Relaxed point defects in Mg2GeO4 (P4122)

Each is one defect in a periodic cell, named by the atoms that it adds and removes. Nearby atoms may have rearranged, and its site needn't be the most stable one. Unless it was free, the lattice is the bulk crystal's, which may come from another functional.

One O vacancy (Ge16Mg32O63), relaxed in r2SCANh:
111
Lattice="5.8985 5.8985 -8.2089 5.8985 -5.8985 -8.2089 -5.8985 -5.8985 -8.2089" pbc="T T T"
Ge 2.943 -7.37 -20.508
O 4.304 -6.109 -20.506
O 7.497 -2.861 -20.394
Mg 4.424 -4.431 -19.501
O 2.843 -7.482 -18.612
O 2.841 -1.598 -18.615
O 8.745 -1.598 -18.638
O 6.105 -4.317 -18.494
Ge 7.361 -2.959 -18.482
O 6.106 -1.597 -18.469
Ge 1.464 -8.864 -18.424
O 2.843 -4.317 -18.316
Mg 4.433 -7.355 -17.458
Mg 4.428 -1.477 -17.444
O 1.585 -3.067 -16.572
O 7.49 -3.058 -16.585
O 1.501 -8.922 -16.547
O 1.585 -5.694 -16.402
O 4.316 -5.692 -16.426
Ge 2.949 -4.444 -16.42
Mg 5.903 -4.424 -16.424
O 4.315 -3.06 -16.262
Mg 1.454 -7.357 -15.387
Mg 1.453 -1.506 -15.377
Mg 7.381 -1.479 -15.4
O 3.052 -4.314 -14.517
O -0.223 -10.212 -14.351
Ge -1.473 -8.845 -14.362
O -0.216 -7.483 -14.367
Mg 4.427 -5.881 -14.362
O -0.208 -4.316 -14.353
O 5.702 -4.319 -14.351
Ge -1.469 -2.96 -14.354
Ge 4.446 -2.962 -14.367
O -0.219 -1.598 -14.368
O 5.722 -1.618 -14.368
Mg 4.486 -0.055 -14.39
Mg 10.304 -0.007 -14.362
O 3.064 -7.506 -14.227
O 3.065 -1.59 -14.223
O 8.945 -1.6 -14.202
Mg 1.473 1.471 -13.394
Mg 1.462 -4.431 -13.336
Mg 7.362 1.467 -13.325
O -1.595 -8.743 -12.464
O -1.595 -2.858 -12.454
O 4.31 -2.849 -12.472
O 1.597 -0.193 -12.362
Ge -2.952 -7.352 -12.3
Mg -0.008 -7.377 -12.314
Ge 2.949 -7.366 -12.322
O -1.592 -6.096 -12.279
O 1.587 -6.115 -12.34
O 4.305 -6.107 -12.305
Mg -0.005 -1.478 -12.319
Ge 2.952 -1.461 -12.327
Mg 5.906 -1.499 -12.299
O 4.312 -0.197 -12.336
O 7.479 -0.212 -12.326
O 1.59 -2.84 -12.17
O 7.48 3.056 -12.156
O 7.497 -2.861 -12.131
Mg 4.422 -4.429 -11.284
Mg 4.433 1.468 -11.302
Mg -1.522 -4.425 -11.23
O 2.849 -1.582 -10.432
Mg 1.47 -5.901 -10.268
O 0.198 -4.31 -10.289
O 6.088 -4.32 -10.271
Ge 1.454 -2.948 -10.271
O 0.212 -1.577 -10.267
O 6.094 -1.589 -10.256
Mg 1.485 0.004 -10.279
Mg 7.37 -0.01 -10.258
O 6.1 1.581 -10.278
Ge 7.354 2.945 -10.259
Mg -4.412 -5.892 -10.222
O 6.094 4.303 -10.247
O 2.833 -4.311 -10.11
O 2.852 1.585 -10.119
O -3.066 -4.306 -9.986
Mg 4.43 -1.478 -9.236
Mg 4.425 4.425 -9.23
O 1.576 -3.052 -8.37
O -4.4 -5.753 -8.185
O -1.58 -5.722 -8.191
O 1.562 -5.692 -8.197
O 4.277 -5.7 -8.217
Mg -0.035 -4.42 -8.239
Ge 2.925 -4.439 -8.204
Mg 5.863 -4.428 -8.217
O 1.59 0.205 -8.213
O 4.309 0.197 -8.22
Ge 2.953 1.456 -8.215
Mg 5.894 1.471 -8.209
O 4.307 2.84 -8.051
Ge -3.024 -4.48 -7.986
O 4.284 -3.053 -8.048
O -1.505 -2.985 -8.025
Mg 1.497 -1.461 -7.199
O 3.034 -4.309 -6.305
O 3.047 1.58 -6.313
Ge -1.372 -2.868 -6.195
O -0.239 -4.316 -6.135
O -0.148 -1.536 -6.134
Mg 4.416 0.003 -6.145
O 3.05 -1.58 -5.991
Mg 1.474 1.472 -5.116
O -1.588 -2.856 -4.295
Mg 0.011 -1.453 -4.078
O 1.596 -0.191 -4.087
